Relaxed structures from a DFT study of (3-aminopropyl)triethoxysilane adsorbed on Si(100)-(2×1), with one Cl on each dimer atom

They can include metastable forms and reference structures, such as a clean host or a free molecule. Learned potentials proposed many of the starting structures, and made any amorphous part.

A slab (C9Cl16H55NO3Si113), relaxed in r2SCAN+rVV10 with the first 64 atoms held:
197
Lattice="15.3747 0 0 0 15.3747 0 0 0 35" pbc="T T F"
H 1.139 0 5.004
H 2.705 0 5.004
H 4.983 0 5.004
H 6.548 0 5.004
H 8.826 0 5.004
H 10.392 0 5.004
H 12.67 0 5.004
H 14.236 0 5.004
H 1.137 3.844 5
H 2.707 3.844 5
H 4.981 3.844 5
H 6.55 3.844 5
H 8.824 3.844 5
H 10.394 3.844 5
H 12.668 3.844 5
H 14.238 3.844 5
H 1.139 7.687 5.004
H 2.705 7.687 5.004
H 4.983 7.687 5.004
H 6.548 7.687 5.004
H 8.826 7.687 5.004
H 10.392 7.687 5.004
H 12.67 7.687 5.004
H 14.236 7.687 5.004
H 1.137 11.531 5
H 2.707 11.531 5
H 4.981 11.531 5
H 6.55 11.531 5
H 8.824 11.531 5
H 10.394 11.531 5
H 12.668 11.531 5
H 14.238 11.531 5
Si 0 0 5.927
Si 3.844 0 5.927
Si 7.687 0 5.927
Si 11.531 0 5.927
Si 0 3.844 5.927
Si 3.844 3.844 5.927
Si 7.687 3.844 5.927
Si 11.531 3.844 5.927
Si 0 7.687 5.927
Si 3.844 7.687 5.927
Si 7.687 7.687 5.927
Si 11.531 7.687 5.927
Si 0 11.531 5.927
Si 3.844 11.531 5.927
Si 7.687 11.531 5.927
Si 11.531 11.531 5.927
Si 0 1.922 7.286
Si 3.844 1.922 7.286
Si 7.687 1.922 7.286
Si 11.531 1.922 7.286
Si 0 5.766 7.286
Si 3.844 5.766 7.286
Si 7.687 5.766 7.286
Si 11.531 5.766 7.286
Si 0 9.609 7.286
Si 3.844 9.609 7.286
Si 7.687 9.609 7.286
Si 11.531 9.609 7.286
Si 0 13.453 7.286
Si 3.844 13.453 7.286
Si 7.687 13.453 7.286
Si 11.531 13.453 7.286
Si 1.923 1.96 8.648
Si 5.764 1.96 8.648
Si 9.609 1.964 8.643
Si 13.453 1.953 8.644
Si 1.925 5.726 8.649
Si 9.607 5.73 8.648
Si 13.453 5.736 8.641
Si 1.921 9.632 8.641
Si 5.765 9.632 8.644
Si 9.611 9.633 8.639
Si 13.454 9.641 8.642
Si 1.92 13.43 8.639
Si 5.764 13.426 8.639
Si 9.612 13.429 8.636
Si 13.452 13.423 8.641
Si 5.765 5.728 8.651
Si 1.921 0.007 9.922
Si 5.755 0.003 9.918
Si 9.61 0.01 9.911
Si 1.929 7.68 9.926
Si 5.766 7.681 9.931
Si 9.604 7.682 9.926
Si 13.457 7.689 9.92
Si 13.448 15.373 9.923
Si 1.948 3.841 10.105
Si 5.762 3.843 10.103
Si 9.589 3.845 10.1
Si 13.454 3.846 10.077
Si 1.911 11.532 10.057
Si 5.763 11.53 10.062
Si 9.622 11.531 10.054
Si 13.456 11.533 10.075
Si 3.838 0.008 11.25
Si 7.687 0.007 11.22
Si 11.525 0.002 11.245
Si 0.004 7.686 11.244
Si 11.534 7.691 11.238
Si 15.371 15.369 11.241
Si 3.845 7.671 11.259
Si 7.687 7.675 11.26
Si 3.827 11.533 11.44
Si 7.703 11.533 11.431
Si 0.005 3.848 11.471
Si 3.864 3.82 11.54
Si 7.67 3.836 11.525
Si 11.529 3.848 11.472
Si 0.001 11.532 11.471
Si 11.533 11.532 11.465
Si 0 1.829 12.711
Si 7.662 1.788 12.745
Si 11.54 1.835 12.726
Si 0.006 5.86 12.73
Si 11.535 5.865 12.719
Si 0.002 9.518 12.722
Si 3.828 9.537 12.693
Si 7.702 9.542 12.693
Si 11.535 9.521 12.719
Si 0.001 13.543 12.731
Si 3.831 13.534 12.691
Si 7.686 13.541 12.663
Si 11.529 13.541 12.723
Si 3.908 1.782 12.793
Si 3.868 5.86 12.777
Si 7.666 5.864 12.78
Si 5.764 14.166 13.842
Si 1.92 1.219 13.918
Si 9.608 1.198 13.904
Si 13.458 1.208 13.935
Si 1.926 6.489 13.945
Si 9.618 6.499 13.928
Si 13.456 6.482 13.936
Si 1.926 8.908 13.933
Si 9.608 8.916 13.926
Si 13.454 8.9 13.934
Si 5.765 8.991 13.887
Si 1.931 14.173 13.931
Si 9.591 14.16 13.907
Si 13.45 14.165 13.936
Si 5.766 6.596 13.985
Si 5.826 1.3 14.159
Cl 5.647 3.424 14.906
Cl 5.856 13.107 15.656
Cl 1.777 1.964 15.849
Cl 5.759 9.735 15.808
Cl 9.514 1.873 15.869
Cl 13.415 1.911 15.874
Cl 1.912 5.803 15.892
Cl 9.684 5.816 15.875
Cl 13.459 5.778 15.875
Cl 1.929 9.625 15.867
Cl 9.603 9.623 15.863
Cl 13.453 9.604 15.872
Cl 1.972 13.499 15.888
Cl 9.553 13.501 15.87
Cl 13.447 13.465 15.877
N 6.138 0.906 16.049
Cl 5.767 6.342 16.038
H 6.654 0.028 16.136
H 4.114 0.305 16.124
H 6.689 1.642 16.514
C 4.837 0.773 16.797
H 4.504 1.792 16.989
H 7.597 4.362 17.079
H 4.411 4.501 17.791
H 4.918 14.266 17.828
C 7.562 4.087 18.132
C 4.911 15.326 18.08
O 7.025 2.75 18.176
H 9.637 3.516 18.238
H 2.819 3.927 18.298
H 3.969 0.146 18.599
C 3.688 4.511 18.609
H 6.868 4.775 18.627
H 7.035 15.313 18.588
H 9.305 5.185 18.712
C 8.933 4.16 18.765
H 3.37 5.543 18.77
C 6.083 0.277 19.015
Si 6.239 2.072 19.441
O 4.702 2.582 19.636
H 8.894 3.856 19.81
C 4.286 3.929 19.869
H 5.96 15.071 19.935
H 5.132 4.533 20.22
H 3.548 3.905 20.675
O 7.122 2.41 20.773
H 7.639 0.149 22.148
H 5.664 1.697 22.08
C 6.69 2.084 22.096
C 7.635 1.081 22.717
H 8.651 1.476 22.731
H 6.678 3.012 22.676
H 7.335 0.857 23.742

A slab (C9Cl16H55NO3Si113), relaxed in r2SCAN+rVV10 with the first 64 atoms held:
197
Lattice="15.3747 0 0 0 15.3747 0 0 0 35" pbc="T T F"
H 1.139 0 5.004
H 2.705 0 5.004
H 4.983 0 5.004
H 6.548 0 5.004
H 8.826 0 5.004
H 10.392 0 5.004
H 12.67 0 5.004
H 14.236 0 5.004
H 1.137 3.844 5
H 2.707 3.844 5
H 4.981 3.844 5
H 6.55 3.844 5
H 8.824 3.844 5
H 10.394 3.844 5
H 12.668 3.844 5
H 14.238 3.844 5
H 1.139 7.687 5.004
H 2.705 7.687 5.004
H 4.983 7.687 5.004
H 6.548 7.687 5.004
H 8.826 7.687 5.004
H 10.392 7.687 5.004
H 12.67 7.687 5.004
H 14.236 7.687 5.004
H 1.137 11.531 5
H 2.707 11.531 5
H 4.981 11.531 5
H 6.55 11.531 5
H 8.824 11.531 5
H 10.394 11.531 5
H 12.668 11.531 5
H 14.238 11.531 5
Si 0 0 5.927
Si 3.844 0 5.927
Si 7.687 0 5.927
Si 11.531 0 5.927
Si 0 3.844 5.927
Si 3.844 3.844 5.927
Si 7.687 3.844 5.927
Si 11.531 3.844 5.927
Si 0 7.687 5.927
Si 3.844 7.687 5.927
Si 7.687 7.687 5.927
Si 11.531 7.687 5.927
Si 0 11.531 5.927
Si 3.844 11.531 5.927
Si 7.687 11.531 5.927
Si 11.531 11.531 5.927
Si 0 1.922 7.286
Si 3.844 1.922 7.286
Si 7.687 1.922 7.286
Si 11.531 1.922 7.286
Si 0 5.766 7.286
Si 3.844 5.766 7.286
Si 7.687 5.766 7.286
Si 11.531 5.766 7.286
Si 0 9.609 7.286
Si 3.844 9.609 7.286
Si 7.687 9.609 7.286
Si 11.531 9.609 7.286
Si 0 13.453 7.286
Si 3.844 13.453 7.286
Si 7.687 13.453 7.286
Si 11.531 13.453 7.286
Si 1.923 1.961 8.648
Si 5.765 1.96 8.648
Si 9.608 1.962 8.647
Si 13.452 1.955 8.644
Si 1.923 5.73 8.646
Si 5.766 5.732 8.649
Si 9.608 5.732 8.646
Si 13.453 5.737 8.642
Si 1.921 9.633 8.642
Si 5.765 9.633 8.645
Si 9.61 9.635 8.642
Si 13.453 9.639 8.644
Si 1.919 13.427 8.636
Si 5.766 13.422 8.638
Si 9.612 13.427 8.636
Si 13.452 13.422 8.642
Si 1.92 0.003 9.916
Si 5.763 -0.001 9.913
Si 9.61 0.005 9.916
Si 13.452 -0.001 9.922
Si 1.927 7.68 9.927
Si 5.764 7.682 9.932
Si 9.604 7.683 9.928
Si 13.453 7.687 9.925
Si 1.943 3.848 10.098
Si 5.761 3.848 10.097
Si 9.59 3.849 10.097
Si 13.454 3.849 10.078
Si 1.911 11.533 10.059
Si 5.765 11.531 10.066
Si 9.617 11.535 10.061
Si 13.452 11.532 10.076
Si 11.529 -0.001 11.244
Si 0.002 7.686 11.246
Si 11.529 7.688 11.246
Si -0.001 15.372 11.242
Si 3.842 15.368 11.232
Si 7.688 15.368 11.23
Si 3.843 7.671 11.26
Si 7.686 7.677 11.259
Si 3.829 11.534 11.442
Si 7.7 11.539 11.445
Si 3.859 3.839 11.524
Si 7.669 3.85 11.517
Si 0.004 3.851 11.473
Si 11.529 3.854 11.473
Si -0.001 11.531 11.47
Si 11.53 11.531 11.47
Si 0.003 1.832 12.715
Si 3.885 1.788 12.736
Si 7.663 1.8 12.724
Si 11.545 1.836 12.718
Si 0.006 5.861 12.734
Si 11.528 5.864 12.733
Si 0 9.519 12.723
Si 3.827 9.536 12.69
Si 7.702 9.54 12.694
Si 11.53 9.52 12.725
Si 3.832 13.534 12.697
Si 7.669 13.541 12.702
Si 11.524 13.543 12.728
Si 15.372 13.542 12.726
Si 3.871 5.866 12.785
Si 7.661 5.872 12.784
Si 1.934 1.214 13.902
Si 9.611 1.21 13.892
Si 13.462 1.208 13.934
Si 9.607 6.492 13.949
Si 13.454 6.482 13.94
Si 1.926 8.91 13.932
Si 9.604 8.912 13.935
Si 13.454 8.901 13.936
Si 5.763 9.001 13.889
Si 1.926 14.173 13.921
Si 5.741 14.196 13.878
Si 9.589 14.169 13.918
Si 13.449 14.164 13.935
Si 1.926 6.489 13.953
Si 5.766 6.604 14.006
Si 5.797 1.326 14.09
Cl 5.595 3.482 14.798
Cl 1.933 1.937 15.835
Cl 5.754 9.814 15.784
Cl 5.775 13.313 15.785
Cl 9.591 1.928 15.855
Cl 13.455 1.909 15.877
Cl 1.909 5.805 15.899
Cl 9.627 5.797 15.893
Cl 13.453 5.782 15.88
Cl 1.932 9.639 15.863
Cl 9.598 9.634 15.867
Cl 13.455 9.606 15.874
Cl 1.964 13.507 15.876
Cl 9.552 13.532 15.888
Cl 13.443 13.461 15.876
H 6.79 0.146 16.041
N 6.327 1.056 15.954
Cl 5.79 6.349 16.057
H 7.036 1.764 16.154
H 4.52 0.371 16.801
C 5.286 1.113 17.035
H 4.833 2.103 16.992
H 3.951 11.799 17.451
H 0.014 15.187 17.571
C 5.946 0.84 18.376
H 6.318 15.185 18.383
H 6.817 1.5 18.473
H 0.847 1.96 18.543
C 3.811 11.577 18.509
C 15.322 0.008 18.641
H 3.2 10.676 18.591
O 2.301 0.539 18.702
H 2.18 12.967 18.738
H 14.323 0.392 18.858
H 4.787 11.374 18.953
C 0.999 1.008 19.06
C 3.14 12.73 19.213
O 3.992 13.881 19.165
H 0.077 14.439 19.175
C 5.006 1.055 19.567
H 4.683 2.101 19.607
Si 3.487 15.354 19.654
H 0.956 1.193 20.137
H 2.938 12.481 20.261
H 5.578 0.884 20.486
O 2.868 15.314 21.169
H 4.517 14.315 21.957
C 3.585 14.793 22.287
H 2.966 14.015 22.742
H 4.503 1.29 22.844
C 3.873 0.517 23.287
H 2.943 0.981 23.615
H 4.386 0.111 24.161

A slab (C9Cl16H55NO3Si113), relaxed in r2SCAN+rVV10 with the first 64 atoms held:
197
Lattice="15.3747 0 0 0 15.3747 0 0 0 35" pbc="T T F"
H 1.139 0 5.004
H 2.705 0 5.004
H 4.983 0 5.004
H 6.548 0 5.004
H 8.826 0 5.004
H 10.392 0 5.004
H 12.67 0 5.004
H 14.236 0 5.004
H 1.137 3.844 5
H 2.707 3.844 5
H 4.981 3.844 5
H 6.55 3.844 5
H 8.824 3.844 5
H 10.394 3.844 5
H 12.668 3.844 5
H 14.238 3.844 5
H 1.139 7.687 5.004
H 2.705 7.687 5.004
H 4.983 7.687 5.004
H 6.548 7.687 5.004
H 8.826 7.687 5.004
H 10.392 7.687 5.004
H 12.67 7.687 5.004
H 14.236 7.687 5.004
H 1.137 11.531 5
H 2.707 11.531 5
H 4.981 11.531 5
H 6.55 11.531 5
H 8.824 11.531 5
H 10.394 11.531 5
H 12.668 11.531 5
H 14.238 11.531 5
Si 0 0 5.927
Si 3.844 0 5.927
Si 7.687 0 5.927
Si 11.531 0 5.927
Si 0 3.844 5.927
Si 3.844 3.844 5.927
Si 7.687 3.844 5.927
Si 11.531 3.844 5.927
Si 0 7.687 5.927
Si 3.844 7.687 5.927
Si 7.687 7.687 5.927
Si 11.531 7.687 5.927
Si 0 11.531 5.927
Si 3.844 11.531 5.927
Si 7.687 11.531 5.927
Si 11.531 11.531 5.927
Si 0 1.922 7.286
Si 3.844 1.922 7.286
Si 7.687 1.922 7.286
Si 11.531 1.922 7.286
Si 0 5.766 7.286
Si 3.844 5.766 7.286
Si 7.687 5.766 7.286
Si 11.531 5.766 7.286
Si 0 9.609 7.286
Si 3.844 9.609 7.286
Si 7.687 9.609 7.286
Si 11.531 9.609 7.286
Si 0 13.453 7.286
Si 3.844 13.453 7.286
Si 7.687 13.453 7.286
Si 11.531 13.453 7.286
Si 1.923 1.96 8.648
Si 5.765 1.959 8.648
Si 9.608 1.961 8.646
Si 13.453 1.954 8.645
Si 1.923 5.73 8.646
Si 5.765 5.73 8.648
Si 9.608 5.731 8.645
Si 13.453 5.737 8.642
Si 1.921 9.633 8.642
Si 5.765 9.632 8.645
Si 9.61 9.634 8.642
Si 13.453 9.64 8.644
Si 1.918 13.427 8.637
Si 5.766 13.422 8.637
Si 9.612 13.426 8.635
Si 13.453 13.423 8.642
Si 1.919 0.003 9.918
Si 9.61 0.003 9.913
Si 13.454 -0.001 9.925
Si 1.927 7.68 9.926
Si 5.765 7.681 9.931
Si 9.606 7.681 9.925
Si 13.455 7.688 9.926
Si 5.762 15.373 9.914
Si 1.943 3.847 10.098
Si 5.761 3.846 10.097
Si 9.59 3.848 10.095
Si 13.455 3.849 10.078
Si 1.911 11.534 10.06
Si 5.765 11.53 10.066
Si 9.62 11.534 10.06
Si 13.454 11.533 10.078
Si 0.001 -0.001 11.247
Si 0.004 7.686 11.247
Si 11.53 7.687 11.245
Si 3.84 15.365 11.234
Si 7.688 15.367 11.227
Si 11.527 15.371 11.242
Si 3.844 7.669 11.259
Si 7.689 7.672 11.255
Si 3.828 11.533 11.443
Si 7.702 11.537 11.441
Si 3.859 3.836 11.524
Si 7.67 3.846 11.516
Si 0.006 3.851 11.474
Si 11.528 3.855 11.47
Si 0 11.534 11.473
Si 11.531 11.532 11.471
Si 0.006 1.835 12.721
Si 3.885 1.785 12.739
Si 7.663 1.796 12.723
Si 11.54 1.836 12.71
Si 0.007 5.862 12.735
Si 11.53 5.864 12.734
Si 0.003 9.52 12.724
Si 3.829 9.534 12.689
Si 7.707 9.536 12.686
Si 11.532 9.519 12.723
Si 0 13.545 12.734
Si 3.831 13.531 12.7
Si 7.673 13.539 12.696
Si 11.528 13.543 12.731
Si 3.87 5.863 12.783
Si 7.664 5.869 12.781
Si 1.937 1.216 13.914
Si 9.61 1.208 13.891
Si 13.455 1.219 13.928
Si 9.608 6.49 13.949
Si 13.456 6.484 13.941
Si 1.929 8.909 13.934
Si 9.606 8.91 13.934
Si 13.455 8.903 13.935
Si 5.77 8.993 13.877
Si 1.929 14.174 13.933
Si 5.745 14.189 13.873
Si 9.59 14.168 13.917
Si 13.451 14.175 13.941
Si 1.928 6.489 13.953
Si 5.768 6.598 14
Si 5.799 1.318 14.089
Cl 5.595 3.472 14.807
Cl 1.94 1.945 15.847
Cl 5.779 9.797 15.773
Cl 5.789 13.293 15.773
Cl 9.581 1.925 15.854
Cl 13.416 1.954 15.855
Cl 1.911 5.804 15.899
Cl 9.628 5.795 15.893
Cl 13.454 5.793 15.883
Cl 1.941 9.636 15.866
Cl 9.6 9.635 15.864
Cl 13.455 9.613 15.871
Cl 1.973 13.511 15.892
Cl 9.552 13.531 15.887
Cl 13.454 13.487 15.888
H 6.797 0.141 16.043
N 6.312 1.038 15.956
Cl 5.787 6.344 16.052
H 6.996 1.765 16.177
H 4.516 0.28 16.764
C 5.244 1.057 17.011
H 4.751 2.026 16.951
H 0.065 0.39 17.405
H 3.99 11.633 17.384
C 5.877 0.826 18.371
C 4.273 11.337 18.394
H 5.363 11.297 18.449
H 6.343 15.209 18.384
C 15.288 0.345 18.483
H 6.678 1.563 18.505
H 3.881 10.335 18.58
H 0.894 13.824 18.686
H 14.285 15.333 18.671
H 15.353 1.359 18.882
O 2.252 15.372 18.891
C 0.946 14.828 19.123
O 4.316 13.604 19.189
H 2.64 12.374 19.33
C 3.732 12.313 19.407
C 4.874 0.942 19.523
H 4.364 1.91 19.486
Si 3.596 14.977 19.713
H 0.781 14.739 20.201
H 3.97 11.988 20.427
H 5.438 0.945 20.462
O 3.125 14.804 21.273
H 4.966 14.035 21.872
C 3.998 14.332 22.297
H 3.547 13.435 22.733
H 4.653 0.912 22.934
C 4.186 0.021 23.356
H 3.222 0.309 23.776
H 4.82 15.024 24.163

A slab (C9Cl16H55NO3Si113), relaxed in r2SCAN+rVV10 with the first 64 atoms held:
197
Lattice="15.3747 0 0 0 15.3747 0 0 0 35" pbc="T T F"
H 1.139 0 5.004
H 2.705 0 5.004
H 4.983 0 5.004
H 6.548 0 5.004
H 8.826 0 5.004
H 10.392 0 5.004
H 12.67 0 5.004
H 14.236 0 5.004
H 1.137 3.844 5
H 2.707 3.844 5
H 4.981 3.844 5
H 6.55 3.844 5
H 8.824 3.844 5
H 10.394 3.844 5
H 12.668 3.844 5
H 14.238 3.844 5
H 1.139 7.687 5.004
H 2.705 7.687 5.004
H 4.983 7.687 5.004
H 6.548 7.687 5.004
H 8.826 7.687 5.004
H 10.392 7.687 5.004
H 12.67 7.687 5.004
H 14.236 7.687 5.004
H 1.137 11.531 5
H 2.707 11.531 5
H 4.981 11.531 5
H 6.55 11.531 5
H 8.824 11.531 5
H 10.394 11.531 5
H 12.668 11.531 5
H 14.238 11.531 5
Si 0 0 5.927
Si 3.844 0 5.927
Si 7.687 0 5.927
Si 11.531 0 5.927
Si 0 3.844 5.927
Si 3.844 3.844 5.927
Si 7.687 3.844 5.927
Si 11.531 3.844 5.927
Si 0 7.687 5.927
Si 3.844 7.687 5.927
Si 7.687 7.687 5.927
Si 11.531 7.687 5.927
Si 0 11.531 5.927
Si 3.844 11.531 5.927
Si 7.687 11.531 5.927
Si 11.531 11.531 5.927
Si 0 1.922 7.286
Si 3.844 1.922 7.286
Si 7.687 1.922 7.286
Si 11.531 1.922 7.286
Si 0 5.766 7.286
Si 3.844 5.766 7.286
Si 7.687 5.766 7.286
Si 11.531 5.766 7.286
Si 0 9.609 7.286
Si 3.844 9.609 7.286
Si 7.687 9.609 7.286
Si 11.531 9.609 7.286
Si 0 13.453 7.286
Si 3.844 13.453 7.286
Si 7.687 13.453 7.286
Si 11.531 13.453 7.286
Si 1.922 1.951 8.645
Si 5.765 1.952 8.643
Si 9.609 1.952 8.643
Si 13.453 1.952 8.644
Si 1.922 5.735 8.643
Si 5.765 5.736 8.643
Si 9.609 5.736 8.642
Si 13.454 5.736 8.642
Si 1.922 9.641 8.645
Si 5.766 9.64 8.645
Si 9.609 9.64 8.644
Si 13.453 9.64 8.645
Si 1.922 13.423 8.644
Si 5.765 13.421 8.643
Si 9.609 13.421 8.642
Si 13.454 13.421 8.642
Si 1.92 -0.001 9.928
Si 1.922 7.687 9.924
Si 5.766 7.687 9.924
Si 9.61 7.687 9.923
Si 13.454 7.687 9.923
Si 5.762 15.373 9.921
Si 9.608 15.373 9.922
Si 13.454 15.372 9.922
Si 1.922 3.844 10.079
Si 5.764 3.845 10.076
Si 9.609 3.845 10.075
Si 13.455 3.845 10.076
Si 1.922 11.533 10.081
Si 5.766 11.532 10.08
Si 9.609 11.532 10.08
Si 13.453 11.532 10.08
Si 0.001 7.687 11.247
Si 3.845 7.686 11.247
Si 7.688 7.686 11.246
Si 11.532 7.686 11.246
Si 3.844 15.373 11.249
Si 7.684 15.372 11.24
Si 11.532 15.37 11.242
Si 15.372 -0.001 11.251
Si 0 3.844 11.476
Si 3.844 3.844 11.476
Si 7.686 3.844 11.47
Si 11.533 3.845 11.47
Si -0.001 11.533 11.479
Si 3.844 11.533 11.479
Si 7.688 11.534 11.478
Si 11.53 11.534 11.478
Si 3.844 1.829 12.727
Si 7.687 1.828 12.713
Si 11.532 1.829 12.712
Si 15.373 1.831 12.731
Si 0 5.858 12.728
Si 3.844 5.857 12.729
Si 7.688 5.856 12.727
Si 11.533 5.856 12.727
Si 0 9.517 12.728
Si 3.844 9.516 12.727
Si 7.689 9.516 12.726
Si 11.533 9.516 12.724
Si 3.846 13.546 12.735
Si 7.689 13.55 12.73
Si 11.526 13.548 12.734
Si 15.372 13.546 12.736
Si 1.922 1.211 13.943
Si 5.77 1.216 13.936
Si 9.611 1.225 13.925
Si 13.446 1.215 13.938
Si 1.922 6.478 13.942
Si 5.767 6.477 13.941
Si 9.61 6.476 13.939
Si 13.453 6.478 13.942
Si 1.923 8.897 13.941
Si 5.767 8.897 13.938
Si 9.612 8.895 13.937
Si 13.453 8.898 13.941
Si 1.921 14.167 13.945
Si 5.769 14.171 13.947
Si 9.607 14.182 13.947
Si 13.447 14.171 13.946
Cl 9.594 1.977 15.836
Cl 1.918 1.914 15.879
Cl 5.77 1.93 15.867
Cl 13.421 1.914 15.876
Cl 1.923 5.775 15.877
Cl 5.771 5.777 15.881
Cl 9.612 5.779 15.88
Cl 13.452 5.774 15.877
Cl 1.924 9.601 15.876
Cl 5.772 9.606 15.871
Cl 9.617 9.599 15.871
Cl 13.452 9.607 15.874
Cl 1.921 13.467 15.882
Cl 5.781 13.477 15.889
Cl 9.583 13.515 15.893
Cl 13.428 13.491 15.892
H 7.897 11.546 17.418
H 10.888 0.294 17.817
H 7.978 0.825 17.797
H 8.203 3.865 17.975
H 13.294 0.144 18.474
N 8.83 3.302 18.543
C 7.836 11.281 18.474
H 6.622 15.353 18.497
H 7.02 10.567 18.603
H 11.248 14.108 18.571
C 7.494 0.594 18.751
H 6.295 2.4 18.79
H 9.621 3.89 18.772
H 8.769 10.795 18.763
C 11.189 15.187 18.754
H 6.679 13.017 19.002
C 12.522 0.35 19.218
O 8.716 13.389 19.193
C 7.601 12.51 19.319
H 12.467 1.429 19.373
C 7.024 1.886 19.431
O 10.212 0.071 19.761
C 8.146 2.861 19.762
Si 8.663 14.935 19.752
H 12.814 15.257 20.16
H 7.728 3.694 20.346
H 6.501 1.642 20.359
H 8.889 2.367 20.394
H 7.475 12.236 20.373
O 8.123 15 21.291
H 9.544 13.668 22.024
C 8.846 14.433 22.385
H 10.329 0.609 22.495
H 8.116 13.939 23.031
C 9.591 0.135 23.143
H 8.895 0.897 23.497
H 10.105 15.083 24.006

The free adsorbate (C9H23NO3Si), relaxed in r2SCAN+rVV10:
37
C9H23NO3Si
N 0.168 -1.586 -3.186
C -1.106 -1.62 -2.477
C -1.139 -2.404 -1.161
C -0.083 -1.964 -0.136
Si -0.052 -0.157 0.265
O 0.675 0.65 -0.953
C 1.358 1.9 -0.844
C 2.854 1.683 -0.791
O -1.613 0.276 0.5
C -2.028 1.611 0.781
C -2.418 2.335 -0.49
O 0.832 0.223 1.595
C 0.446 -0.152 2.916
C 1.427 -1.153 3.485
H 0.837 -1.037 -2.659
H 0.547 -2.521 -3.284
H -1.398 -0.582 -2.288
H -1.864 -2.036 -3.148
H -2.135 -2.294 -0.722
H -1.007 -3.47 -1.38
H 0.921 -2.236 -0.48
H -0.232 -2.515 0.799
H 1.083 2.492 -1.72
H 1.022 2.44 0.048
H 3.19 1.143 -1.677
H 3.12 1.105 0.095
H 3.376 2.641 -0.752
H -1.232 2.154 1.308
H -2.88 1.545 1.462
H -3.218 1.796 -1
H -1.569 2.408 -1.171
H -2.77 3.344 -0.263
H 0.43 0.756 3.526
H -0.571 -0.562 2.917
H 1.435 -2.067 2.889
H 1.157 -1.412 4.511
H 2.435 -0.737 3.486
